Relaxed crystal structures

SbAsTe2Se (C2/m), relaxed in r2SCAN+rVV10:
{"group": "C2/m", "cell": {"a": 15.036, "b": 4.059, "c": 9.61, "beta": 94.59}, "sites": [["Sb", "4i", 0.6243, 0, 0.4686], ["As", "4i", 0.1974, 0, 0.1406], ["Te", "4i", 0.0349, 0, 0.2898], ["Se", "4i", 0.7675, 0, 0.3326], ["Te", "4i", 0.3689, 0, 0.0362]]}

Mo2Sb2Te (P-4c2), relaxed in r2SCAN+rVV10:
{"group": "P-4c2", "cell": {"a": 6.315, "c": 10.42}, "sites": [["Mo", "2c", 0, 0, 0], ["Mo", "2b", 0.5, 0.5, 0.25], ["Mo", "4i", 0, 0.5, 0.1131], ["Te", "4e", 0.1814, 0.1814, 0.25], ["Sb", "8j", 0.3415, 0.2316, 0.5796]]}

Mo2Sb2Te (Pbcn), no spin, relaxed in r2SCAN+rVV10:
{"group": "Pbcn", "cell": {"a": 12.729, "b": 10.026, "c": 6.429}, "sites": [["Mo", "8d", 0.2408, 0.1841, 0.2279], ["Mo", "4c", 0, 0.5773, 0.25], ["Mo", "4c", 0, 0.0273, 0.25], ["Sb", "8d", 0.4269, 0.2873, 0.4639], ["Te", "8d", 0.3194, 0.4311, 0.0815], ["Sb", "8d", 0.1238, 0.39, 0.4034]]}

SbAsTe2Se (Pnma), relaxed in r2SCAN+rVV10:
{"group": "Pnma", "cell": {"a": 9.756, "b": 4.066, "c": 15.129}, "sites": [["Sb", "4c", 0.0163, 0.25, 0.124], ["As", "4c", 0.1499, 0.25, 0.5537], ["Te", "4c", 0.0107, 0.25, 0.3803], ["Se", "4c", 0.1636, 0.25, 0.9805], ["Te", "4c", 0.3094, 0.25, 0.7079]]}

SbAsTe2Se (C2/m), relaxed in r2SCAN+rVV10:
{"group": "C2/m", "cell": {"a": 14.437, "b": 4.036, "c": 10.058, "beta": 94.67}, "sites": [["Sb", "4i", 0.6094, 0, 0.4404], ["As", "4i", 0.2036, 0, 0.1395], ["Se", "4i", 0.0393, 0, 0.2811], ["Te", "4i", 0.7856, 0, 0.3322], ["Te", "4i", 0.3719, 0, 0.0309]]}
